Relaxed structures from a DFT study of interstitial H in amorphous In-Zn oxide (In:Zn = 2:1)

They can include metastable forms and reference structures, such as a clean host or a free molecule. Learned potentials proposed many of the starting structures, and made any amorphous part.

A periodic cell (HIn48O96Zn24, charge -1), relaxed in r2SCAN:
169
Lattice="13.0532 0 0 0 13.0532 0 0 0 13.0532" pbc="T T T"
O 9.791 8.919 0.21
Zn 4.29 4.646 0.273
O 0.092 7.9 0.293
In 0.922 12.189 0.35
O 6.995 3.521 0.53
Zn 10.205 10.842 0.47
O 5.231 6.303 0.57
O 4.689 11.446 0.57
O 5.239 0.997 0.705
Zn 6.523 10.596 0.745
In 11.05 0.766 0.811
O 9.212 12.74 0.827
O 11.957 11.843 0.862
O 12.524 4.994 0.975
O 2.575 5.47 0.961
In 7.363 5.509 0.992
O 2.437 0.548 1.095
O 12.927 1.614 1.177
O 9.45 4.738 1.2
O 3.314 8.902 1.454
O 7.875 7.474 1.617
O 4.003 3.239 1.728
Zn 3.691 7.037 1.675
Zn 5.862 2.564 1.805
In 13.032 6.964 2.103
In 4.191 12.901 2.108
Zn 7.908 0.039 2.175
Zn 8.775 3.079 2.231
In 12.373 3.342 2.269
Zn 9.639 8.411 2.257
O 10.51 2.099 2.361
O 7.058 11.252 2.408
O 1.204 11.543 2.38
O 10.241 10.368 2.499
O 11.03 7.163 2.711
In 1.019 0.805 2.777
O 7.359 1.802 2.824
In 12.261 10.806 2.816
Zn 10.176 5.494 2.897
In 2.763 4.527 2.976
O 6.503 5.408 3.017
O 0.43 8.924 2.994
In 2.474 9.918 3.04
H 3.873 6.284 3.151
In 6.652 7.508 3.329
O 1.121 2.995 3.396
O 1.156 5.906 3.442
O 3.957 11.457 3.548
O 12.288 13.032 3.729
O 11.6 4.424 3.82
O 8.976 4.247 3.864
O 8.377 8.769 3.869
Zn 5.659 10.591 3.915
In 8.735 10.861 3.933
O 8.984 12.945 3.925
O 2.526 0.83 4.125
Zn 10.611 0.969 4.064
O 5.288 8.728 4.317
O 5.264 0.864 4.472
In 7.302 0.766 4.948
In 7.278 4.797 4.879
O 12.119 10.369 4.922
O 3.503 3.945 4.982
O 6.912 11.51 5.013
In 0 5.279 5.064
In 0.394 8.702 5.118
O 2.313 9.485 5.051
Zn 10.235 3.699 5.271
In 1.822 2.373 5.425
Zn 4.814 2.549 5.383
O 7.033 6.826 5.384
Zn 12.834 12.215 5.384
In 3.667 12.753 5.43
O 10.107 1.827 5.743
In 8.618 8.183 5.848
O 6.693 2.989 5.911
O 0.503 6.963 6.118
O 9.222 10.363 6.067
In 5.297 7.929 6.321
O 1.507 12.15 6.287
O 1.198 4.148 6.418
O 11.568 4.604 6.42
O 3.469 1.575 6.619
O 0.178 1.663 6.618
O 8.773 4.857 6.595
O 10.453 7.788 6.574
O 4.469 11.312 6.648
In 11.184 10.053 6.811
O 7.913 0.111 6.947
In 3.008 5.078 6.872
In 7.371 10.999 6.927
In 2.393 10.277 7.007
O 11.587 12.288 7.011
O 4.882 5.993 7.141
O 7.075 8.847 7.223
O 0.288 9.473 7.292
In 10.026 0.591 7.436
In 10.4 5.903 7.585
O 3.861 8.814 7.588
In 12.576 3.302 7.731
In 7.763 3.519 7.733
In 0.454 0.033 7.917
Zn 0.631 7.43 8.038
O 2.217 6.257 8.456
O 3.576 3.798 8.618
In 3.578 1.746 8.721
O 8.858 2.041 8.663
In 4.667 11.598 8.711
O 5.257 0.584 8.844
O 11.966 6.804 8.845
O 10.876 9.835 8.83
O 2.625 11.482 8.784
O 10.904 4.219 8.944
Zn 5.189 5.058 8.875
Zn 7.513 7.944 8.949
O 6.803 11.32 8.923
In 7.349 0.47 9.018
O 9 6.691 9.115
O 1.675 1.13 9.328
O 11.815 1.448 9.294
Zn 12.956 9.839 9.346
O 0.612 3.869 9.434
O 6.584 3.898 9.358
In 3.5 7.818 9.359
O 9.367 12.641 9.388
O 0.025 11.767 9.545
O 1.505 8.637 9.575
Zn 9.503 10.764 9.837
In 10.538 8.044 9.897
O 5.788 8.185 9.869
In 2.437 4.802 10.151
In 10.228 2.715 10.284
In 12.239 5.308 10.316
O 4.246 5.969 10.336
O 8.517 9.151 10.285
In 1.978 12.327 10.555
In 11.562 12.735 10.609
In 6.588 10.02 10.716
In 0.391 2.268 10.849
Zn 8.82 5.686 10.824
O 4.694 11.014 10.808
O 12.179 8.843 10.992
O 7.05 1.063 11.106
O 8.76 3.824 11.235
O 3.533 0.597 11.304
O 1.004 5.974 11.268
In 6.757 3.199 11.472
O 10.688 6.357 11.546
O 11.807 3.6 11.586
In 1.128 8.109 11.567
O 3.363 8.184 11.6
O 10.242 11.409 11.582
O 0.322 0.319 11.706
In 5.401 7.14 11.731
O 10.413 1.15 11.809
O 4.695 3.436 11.848
In 8.703 12.933 11.848
O 1.895 3.327 11.912
O 7.472 6.457 11.987
In 5.343 12.806 11.963
O 1.841 10.85 12.111
O 7.139 11.579 12.107
Zn 11.372 8.066 12.645
O 6.242 9.042 12.623
In 3.69 9.935 12.645
Zn 8.084 8.18 12.796
In 3.37 2.058 12.876
Zn 10.813 4.763 12.911
Zn 1.088 4.894 12.945

A periodic cell (HIn48O96Zn24, charge -1), relaxed in HSE06:
169
Lattice="13.0532 0 0 0 13.0532 0 0 0 13.0532" pbc="T T T"
O 9.804 8.924 0.22
Zn 4.312 4.636 0.263
O 0.099 7.867 0.281
In 0.909 12.217 0.353
O 6.937 3.561 0.489
O 5.224 6.313 0.544
Zn 10.214 10.848 0.473
O 4.699 11.412 0.531
O 5.237 0.962 0.694
Zn 6.534 10.598 0.722
In 11.042 0.768 0.816
O 9.212 12.741 0.809
O 2.577 5.454 0.948
O 11.957 11.856 0.874
O 12.525 4.957 0.978
In 7.359 5.51 0.998
O 2.431 0.555 1.104
O 12.92 1.584 1.21
O 9.435 4.704 1.202
O 3.296 8.918 1.453
Zn 3.672 7.036 1.635
O 7.886 7.461 1.633
O 3.998 3.227 1.704
Zn 5.868 2.543 1.766
In 4.17 12.832 2.018
In 13.035 6.975 2.102
Zn 7.916 0.023 2.169
Zn 8.794 3.065 2.285
In 12.396 3.326 2.281
Zn 9.66 8.413 2.261
O 10.525 2.081 2.373
O 7.059 11.235 2.406
O 1.197 11.551 2.37
O 10.25 10.377 2.521
O 11.04 7.142 2.687
In 1.022 0.795 2.795
O 7.358 1.787 2.807
In 12.258 10.832 2.835
Zn 10.198 5.465 2.88
In 2.774 4.526 2.961
O 6.533 5.42 3.032
O 0.419 8.941 2.998
In 2.455 9.934 3.028
H 3.865 6.254 3.133
In 6.684 7.5 3.348
O 1.141 2.987 3.388
O 1.147 5.897 3.414
O 3.961 11.478 3.521
O 11.618 4.403 3.822
O 12.297 13.012 3.751
O 8.99 4.252 3.891
O 8.396 8.763 3.881
Zn 5.647 10.582 3.909
In 8.726 10.848 3.933
O 8.967 12.929 3.935
Zn 10.61 0.947 4.073
O 2.459 0.811 4.196
O 5.314 8.709 4.324
O 5.276 0.885 4.544
In 7.287 0.716 4.945
In 7.3 4.809 4.894
O 12.117 10.373 4.939
O 3.493 3.954 4.98
In -0.001 5.302 5.042
O 2.297 9.553 5.04
O 6.905 11.481 5.027
In 0.407 8.736 5.119
Zn 10.249 3.694 5.29
In 1.816 2.393 5.434
Zn 4.825 2.582 5.419
O 7.055 6.826 5.398
Zn 12.839 12.212 5.419
In 3.676 12.786 5.433
O 10.127 1.818 5.75
O 6.686 3.053 5.939
In 8.619 8.191 5.856
O 0.473 6.989 6.081
O 9.227 10.366 6.07
In 5.304 7.926 6.325
O 1.2 4.182 6.392
O 11.575 4.645 6.412
O 1.473 12.171 6.372
O 3.461 1.604 6.623
O 8.784 4.855 6.625
O 10.428 7.799 6.609
O 0.18 1.71 6.655
O 4.41 11.345 6.66
In 11.185 10.056 6.818
O 7.899 0.108 6.941
In 3.016 5.079 6.863
In 7.392 10.991 6.932
In 2.392 10.305 7.015
O 11.556 12.306 7.032
O 4.873 6.002 7.13
O 7.077 8.847 7.216
O 0.295 9.472 7.294
In 9.991 0.589 7.428
In 10.394 5.905 7.59
O 3.848 8.801 7.566
In 12.595 3.364 7.71
In 7.761 3.529 7.746
In 0.397 0.078 7.949
Zn 0.624 7.424 8.014
O 2.22 6.256 8.433
O 3.564 3.804 8.614
In 3.573 1.759 8.702
O 8.848 2.036 8.65
In 4.662 11.612 8.717
O 11.965 6.781 8.845
O 10.894 9.835 8.827
O 2.647 11.394 8.85
O 5.242 0.594 8.855
O 10.921 4.197 8.929
Zn 5.173 5.07 8.874
O 6.778 11.321 8.895
In 7.334 0.465 9.014
Zn 7.526 7.959 8.953
O 9.018 6.701 9.13
O 1.697 1.118 9.329
O 11.833 1.425 9.346
O 6.575 3.913 9.349
In 3.489 7.827 9.344
Zn 12.976 9.849 9.348
O 0.615 3.871 9.425
O 9.317 12.646 9.395
O 1.493 8.604 9.583
O 0.029 11.78 9.561
Zn 9.533 10.775 9.839
In 10.553 8.043 9.869
O 5.792 8.187 9.87
In 2.427 4.815 10.13
In 10.234 2.706 10.276
In 12.227 5.293 10.314
O 4.227 5.99 10.329
O 8.52 9.175 10.261
In 1.983 12.335 10.554
In 6.597 10.022 10.711
In 11.593 12.747 10.652
In 0.394 2.273 10.831
Zn 8.826 5.683 10.84
O 4.724 11.014 10.807
O 12.174 8.816 10.983
O 7.05 1.062 11.096
O 8.75 3.806 11.192
O 3.533 0.571 11.335
O 0.993 5.948 11.256
In 6.747 3.197 11.449
O 10.696 6.337 11.549
O 11.806 3.59 11.567
In 1.115 8.06 11.552
O 3.351 8.194 11.591
O 10.264 11.43 11.576
O 0.335 0.338 11.713
In 5.41 7.153 11.719
O 10.408 1.156 11.822
O 4.689 3.416 11.828
In 8.712 12.938 11.828
O 1.894 3.311 11.895
In 5.355 12.8 11.939
O 7.475 6.455 11.995
O 1.845 10.897 12.129
O 7.153 11.589 12.089
Zn 11.37 8.045 12.633
O 6.278 9.037 12.606
In 3.656 9.937 12.626
Zn 8.094 8.167 12.815
In 3.372 2.056 12.863
Zn 10.82 4.749 12.92
Zn 1.089 4.871 12.941

A periodic cell (HIn48O96Zn24, charge -1), relaxed in r2SCAN:
169
Lattice="13.0532 0 0 0 13.0532 0 0 0 13.0532" pbc="T T T"
Zn 4.388 4.627 0.311
O 0.094 7.901 0.34
O 9.837 8.911 0.295
In 0.951 12.242 0.415
Zn 10.244 10.824 0.488
O 7.094 3.498 0.576
O 5.185 6.345 0.577
O 4.738 11.456 0.586
O 5.287 1.003 0.671
Zn 6.56 10.566 0.674
In 11.073 0.728 0.786
O 9.25 12.686 0.804
O 11.988 11.807 0.899
O 12.592 4.98 1.006
O 2.611 5.478 1.018
In 7.424 5.515 0.982
Zn 3.419 7.217 0.982
O 2.48 0.561 1.213
O 12.958 1.521 1.24
O 9.507 4.765 1.17
O 3.253 9.005 1.453
O 7.901 7.468 1.609
O 4.021 3.208 1.699
Zn 5.902 2.529 1.797
In 4.29 12.926 2.122
Zn 7.966 0.001 2.158
Zn 8.789 3.07 2.155
In 0.02 6.964 2.152
O 10.514 2.086 2.31
In 12.367 3.285 2.252
Zn 9.643 8.392 2.308
O 7.12 11.215 2.328
O 1.211 11.531 2.454
O 10.266 10.338 2.572
O 7.4 1.768 2.807
O 11.08 7.167 2.767
In 1.037 0.76 2.897
In 2.675 4.337 2.913
O 6.439 5.391 2.943
Zn 10.217 5.496 2.881
In 12.272 10.811 2.871
O 0.506 8.907 3.094
In 2.519 9.941 3.142
In 6.626 7.484 3.299
O 1.087 2.957 3.423
O 1.29 5.915 3.459
O 3.969 11.485 3.572
Zn 5.727 10.619 3.714
O 9.002 4.24 3.788
O 11.629 4.412 3.799
O 12.268 12.988 3.775
O 8.317 8.738 3.895
O 9.009 12.929 3.918
Zn 10.61 0.973 4.036
In 8.747 10.84 3.971
O 5.186 8.783 4.077
O 2.429 0.806 4.348
O 5.229 0.892 4.313
O 3.531 3.957 4.821
In 7.296 4.752 4.776
In 7.283 0.78 4.884
O 6.906 11.562 4.881
In 0.026 5.267 5.016
O 12.1 10.327 4.995
In 0.438 8.721 5.194
O 2.417 9.486 5.219
Zn 4.834 2.595 5.307
Zn 10.222 3.723 5.292
O 6.876 6.723 5.368
Zn 12.749 12.215 5.465
In 3.774 12.757 5.461
In 1.941 2.462 5.561
O 10.124 1.841 5.695
O 6.69 3.003 5.849
In 8.403 8.174 5.897
O 0.755 6.927 6.12
In 4.757 8.189 6.087
O 9.05 10.352 6.122
O 1.311 4.293 6.407
O 11.596 4.72 6.392
In 2.823 5.833 6.449
O 1.386 12.144 6.41
O 8.828 4.787 6.53
O 3.626 1.584 6.649
O 10.3 7.816 6.564
O 0.218 1.79 6.662
O 4.798 11.428 6.656
In 11.02 10.022 6.806
O 7.777 0.144 6.925
In 7.079 11.023 6.85
H 6.24 5.946 7.047
O 11.484 12.319 7.041
O 6.739 8.81 7.088
In 2.141 10.329 7.212
O 0.189 9.38 7.348
In 9.883 0.589 7.365
In 10.339 5.933 7.577
In 12.619 3.447 7.706
In 7.665 3.635 7.758
O 3.827 9.139 7.814
In 0.35 0.166 7.978
O 6.398 5.7 7.979
Zn 0.597 7.476 8.129
O 2.284 6.405 8.472
O 8.88 2.088 8.577
O 3.54 3.746 8.737
Zn 7.131 7.512 8.66
In 3.648 1.713 8.768
O 11.917 6.854 8.841
O 10.817 9.865 8.839
In 4.663 11.402 8.75
O 2.64 11.62 8.791
O 10.913 4.254 8.921
O 6.826 11.248 8.932
In 7.271 0.575 9.018
O 5.189 0.406 9.084
O 8.923 6.716 9.09
Zn 5.165 4.679 9.207
O 6.416 3.22 9.35
O 1.686 1.178 9.364
O 11.883 1.459 9.364
O 0.581 3.947 9.448
Zn 12.827 9.868 9.422
O 9.27 12.688 9.443
In 3.514 7.895 9.475
O 0.015 11.784 9.547
O 1.518 8.758 9.648
In 10.416 8.079 9.908
O 5.739 8.171 9.874
Zn 9.441 10.799 9.854
In 2.394 4.871 10.061
In 10.227 2.708 10.228
In 12.204 5.356 10.322
O 4.259 5.959 10.384
O 8.61 9.145 10.524
In 1.942 12.364 10.575
In 11.578 12.764 10.646
In 6.657 9.953 10.668
In 0.409 2.298 10.844
Zn 8.832 5.702 10.807
O 4.686 10.891 10.851
O 12.131 8.812 11.001
O 8.715 3.833 11.11
O 7.073 1.007 11.17
O 0.998 6.014 11.275
O 3.498 0.535 11.412
In 6.797 3.084 11.528
O 11.797 3.625 11.574
O 10.667 6.366 11.553
In 1.078 8.163 11.597
O 10.307 11.406 11.585
In 5.482 7.119 11.728
O 0.323 0.344 11.751
O 10.399 1.179 11.816
O 3.314 8.113 11.803
In 8.726 12.886 11.815
O 4.756 3.425 11.902
In 5.365 12.775 11.912
O 1.899 3.329 11.956
O 7.5 6.427 12.008
O 1.805 10.879 12.137
O 7.151 11.534 12.062
O 6.279 8.994 12.596
In 3.672 10.015 12.627
Zn 11.367 8.038 12.667
Zn 8.153 8.213 12.743
In 3.382 2.04 12.892
Zn 10.873 4.76 12.912
Zn 1.115 4.886 12.923

A periodic cell (HIn48O96Zn24, charge -1), relaxed in HSE06:
169
Lattice="13.0532 0 0 0 13.0532 0 0 0 13.0532" pbc="T T T"
O 9.823 8.905 0.245
Zn 4.388 4.632 0.329
O 0.087 7.866 0.319
In 0.888 12.26 0.391
Zn 10.217 10.819 0.458
O 4.739 11.408 0.531
O 7.082 3.476 0.622
O 5.201 6.35 0.571
O 5.252 0.958 0.678
Zn 6.561 10.564 0.686
In 11.018 0.722 0.789
O 9.21 12.67 0.771
Zn 3.418 7.239 0.927
O 11.942 11.808 0.885
O 12.585 4.935 1.004
O 2.615 5.481 1.018
In 7.411 5.487 1.018
O 2.423 0.57 1.151
O 9.49 4.733 1.174
O 12.897 1.496 1.251
O 3.242 9.033 1.441
O 4 3.193 1.683
O 7.936 7.425 1.659
Zn 5.87 2.476 1.813
In 4.172 12.826 1.979
In 0.003 6.974 2.14
Zn 8.748 3.046 2.198
Zn 7.951 13.017 2.156
O 10.475 2.059 2.318
In 12.333 3.268 2.255
Zn 9.682 8.386 2.308
O 7.085 11.178 2.383
O 1.172 11.556 2.415
O 10.243 10.326 2.567
O 7.365 1.708 2.835
O 11.077 7.13 2.753
In 1.003 0.759 2.876
In 2.652 4.326 2.89
Zn 10.205 5.458 2.871
In 12.24 10.82 2.869
O 6.453 5.428 2.985
O 0.442 8.928 3.066
In 2.463 9.969 3.08
In 6.652 7.494 3.319
O 1.061 2.95 3.385
O 1.247 5.897 3.415
O 3.953 11.531 3.523
O 8.962 4.239 3.814
O 11.611 4.385 3.805
Zn 5.66 10.615 3.788
O 12.25 12.973 3.773
O 8.354 8.698 3.929
O 8.976 12.861 3.929
Zn 10.574 0.94 4.036
In 8.708 10.791 3.969
O 5.23 8.751 4.125
O 2.399 0.837 4.308
O 5.28 0.96 4.537
O 3.485 3.961 4.786
In 7.286 4.792 4.822
In 7.278 0.668 4.911
In 0.007 5.288 4.989
O 12.101 10.34 4.994
O 6.861 11.48 5.001
O 2.357 9.56 5.101
In 0.451 8.754 5.183
Zn 10.206 3.726 5.305
Zn 4.826 2.678 5.433
O 6.864 6.76 5.425
In 3.739 12.857 5.44
In 1.892 2.486 5.517
Zn 12.756 12.224 5.471
O 10.085 1.835 5.675
In 8.458 8.149 5.922
O 6.609 3.216 6.002
O 0.758 6.943 6.057
In 4.921 8.026 6.103
O 9.12 10.345 6.108
O 1.295 4.315 6.371
O 11.604 4.732 6.378
In 2.832 5.839 6.398
O 1.356 12.189 6.452
O 8.855 4.84 6.555
O 10.329 7.825 6.619
O 3.523 1.654 6.652
O 0.202 1.818 6.677
O 4.392 11.385 6.657
In 11.084 10.039 6.806
O 7.811 0.132 6.934
In 7.255 10.973 6.933
O 11.463 12.354 7.046
O 6.855 8.817 7.141
In 2.338 10.398 7.071
H 6.344 5.994 7.194
O 0.299 9.401 7.329
In 9.888 0.634 7.369
In 10.385 5.926 7.592
In 12.661 3.497 7.681
O 3.833 8.953 7.68
In 7.684 3.738 7.817
In 0.308 0.179 7.984
O 6.495 5.776 8.126
Zn 0.64 7.492 8.079
O 2.292 6.382 8.429
O 8.882 2.127 8.565
In 3.6 1.762 8.743
In 4.653 11.53 8.742
O 3.584 3.773 8.776
O 11.975 6.828 8.835
Zn 7.293 7.66 8.809
O 10.907 9.896 8.82
O 5.19 0.505 8.949
O 10.954 4.229 8.912
O 6.747 11.29 8.904
O 2.643 11.437 8.89
In 7.263 0.664 8.999
O 9.036 6.682 9.149
Zn 5.201 4.709 9.26
O 1.687 1.155 9.354
O 11.867 1.421 9.392
O 6.472 3.264 9.411
O 0.602 3.927 9.44
In 3.536 7.879 9.42
Zn 12.955 9.877 9.38
O 9.191 12.71 9.435
O 0.022 11.801 9.559
O 1.562 8.69 9.69
In 10.484 8.104 9.833
Zn 9.469 10.82 9.762
O 5.721 8.2 9.912
In 2.389 4.902 10.019
In 10.247 2.699 10.227
O 8.527 9.155 10.156
In 12.209 5.332 10.319
O 4.239 5.99 10.398
In 1.949 12.377 10.563
In 6.647 9.982 10.671
In 11.602 12.748 10.677
In 0.408 2.297 10.834
O 4.712 10.926 10.848
Zn 8.882 5.69 10.864
O 12.146 8.795 10.968
O 8.752 3.807 11.148
O 7.05 1.001 11.164
O 0.997 5.962 11.274
O 3.534 0.54 11.38
O 10.283 11.39 11.529
In 6.826 3.08 11.563
O 11.807 3.6 11.556
O 10.712 6.332 11.577
In 1.073 8.08 11.585
O 0.323 0.358 11.741
In 5.488 7.129 11.73
O 10.39 1.152 11.818
In 8.721 12.877 11.764
O 4.792 3.425 11.93
O 3.308 8.095 11.868
In 5.377 12.766 11.913
O 1.895 3.292 11.958
O 7.502 6.399 12.033
O 1.802 10.939 12.142
O 7.163 11.531 12.067
Zn 11.362 8.018 12.624
O 6.35 8.988 12.592
In 3.622 10.02 12.581
Zn 8.127 8.144 12.848
In 3.392 2.047 12.854
Zn 10.878 4.742 12.918
Zn 1.123 4.846 12.933

A periodic cell (HIn48O96Zn24, charge -1), relaxed in r2SCAN:
169
Lattice="13.0532 0 0 0 13.0532 0 0 0 13.0532" pbc="T T T"
O 9.855 8.908 0.173
Zn 4.433 4.589 0.284
O 0.167 7.841 0.271
In 0.963 12.208 0.388
O 6.891 3.58 0.465
Zn 10.251 10.829 0.457
O 5.23 6.311 0.581
O 4.749 11.461 0.643
O 5.266 0.999 0.713
Zn 6.566 10.577 0.719
In 11.088 0.751 0.818
O 9.263 12.724 0.808
O 11.988 11.819 0.865
O 12.585 4.947 0.973
O 2.642 5.449 0.979
In 7.399 5.5 0.983
Zn 3.425 7.21 0.976
O 2.482 0.537 1.2
O 12.964 1.556 1.223
O 9.469 4.666 1.19
O 7.942 7.443 1.605
O 3.332 8.99 1.58
O 4.028 3.218 1.733
Zn 5.913 2.537 1.786
In 0.045 6.945 2.097
Zn 7.975 0.021 2.158
Zn 9.67 8.413 2.248
In 4.265 12.932 2.204
Zn 8.865 3.056 2.29
In 12.423 3.318 2.305
O 10.582 2.082 2.406
O 7.134 11.249 2.354
O 1.2 11.53 2.429
O 10.257 10.357 2.504
O 11.068 7.14 2.561
O 7.426 1.805 2.788
In 12.27 10.774 2.843
In 1.026 0.73 2.852
In 2.715 4.392 2.939
Zn 10.24 5.485 2.862
O 6.491 5.402 2.992
O 0.408 8.919 2.986
In 2.421 9.897 3.171
In 6.671 7.515 3.282
O 1.16 2.92 3.379
O 1.299 5.891 3.397
O 3.916 11.431 3.627
O 11.703 4.49 3.83
Zn 5.703 10.63 3.76
O 12.287 12.942 3.793
O 9.045 4.279 3.871
O 8.416 8.747 3.865
O 9.029 12.956 3.925
In 8.771 10.855 3.953
Zn 10.66 0.947 4.112
O 5.358 8.804 4.203
O 2.435 0.777 4.293
O 5.217 0.822 4.254
In 7.308 4.792 4.84
In 7.271 0.737 4.873
O 3.55 3.899 4.913
O 6.941 11.565 4.882
O 12.098 10.253 4.997
In 13.021 5.627 5.074
H 2.888 7.549 5.132
In 0.186 8.422 5.115
O 2.134 9.296 5.158
Zn 4.826 2.486 5.261
Zn 10.33 3.725 5.255
O 3.521 6.829 5.312
O 6.965 6.8 5.358
Zn 12.836 12.091 5.43
In 1.859 2.454 5.456
In 3.685 12.7 5.482
O 10.203 1.861 5.772
O 6.698 2.932 5.803
In 8.508 8.211 5.867
O 9.11 10.389 6.109
In 5.179 7.91 6.192
O 1.207 4.347 6.291
O 11.572 4.768 6.399
O 1.48 12.057 6.374
O 3.563 1.565 6.592
O 8.72 4.817 6.602
O 10.337 7.801 6.633
O 0.257 1.764 6.674
In 3.111 5.255 6.702
O 4.88 11.532 6.689
In 11.065 10.003 6.828
In 7.101 11.032 6.848
O 7.823 0.145 6.918
O 11.567 12.276 7.025
In 2.17 10.153 7.121
O 6.954 8.849 7.19
In 9.952 0.538 7.394
O 0.222 9.221 7.398
In 12.634 3.461 7.644
In 10.298 5.894 7.615
O 4.88 6.23 7.581
O 3.934 9.062 7.583
In 7.735 3.406 7.668
In 0.401 0.104 7.948
O 2.138 6.275 8.337
Zn 0.635 7.478 8.335
O 3.541 3.819 8.54
O 8.872 1.998 8.643
In 3.628 1.759 8.68
O 11.937 6.781 8.847
O 2.617 11.463 8.763
In 4.641 11.468 8.755
O 10.919 4.191 8.908
Zn 7.458 7.95 8.894
O 10.872 9.829 8.861
In 7.299 0.428 9.025
O 5.194 0.498 9.034
Zn 5.195 4.94 8.989
O 6.802 11.281 8.951
O 8.95 6.678 9.135
In 3.683 7.663 9.092
O 1.733 1.118 9.332
O 6.503 3.645 9.292
O 11.88 1.387 9.359
O 0.605 3.872 9.416
Zn 12.912 9.838 9.416
O 9.322 12.632 9.38
O 0.049 11.746 9.541
O 1.738 8.642 9.636
Zn 9.45 10.766 9.799
In 10.501 8.036 9.923
O 5.754 8.184 9.891
In 2.413 4.794 10.082
In 10.242 2.674 10.25
In 12.22 5.286 10.327
O 8.51 9.122 10.257
O 4.192 5.963 10.386
In 1.994 12.303 10.554
In 11.597 12.704 10.649
In 6.598 10.01 10.733
In 0.406 2.238 10.815
Zn 8.825 5.651 10.837
O 4.67 10.947 10.882
O 12.255 8.756 10.952
O 7.069 1.031 11.125
O 8.738 3.783 11.166
O 1.016 5.951 11.243
O 3.488 0.506 11.432
In 6.742 3.136 11.438
O 11.801 3.58 11.571
O 10.689 6.341 11.551
In 1.23 8.085 11.57
O 10.256 11.375 11.553
O 0.351 0.298 11.723
In 5.428 7.141 11.734
O 10.43 1.139 11.816
O 4.67 3.389 11.81
In 8.729 12.916 11.831
O 1.885 3.295 11.914
O 7.489 6.443 11.985
In 5.353 12.796 11.981
O 3.363 8.053 12.062
O 1.827 10.835 12.133
O 7.157 11.572 12.097
O 6.319 9.013 12.628
Zn 11.441 8.025 12.655
In 3.674 10.003 12.729
Zn 8.145 8.163 12.781
In 3.36 2.027 12.903
Zn 10.858 4.717 12.926
Zn 1.133 4.857 12.923
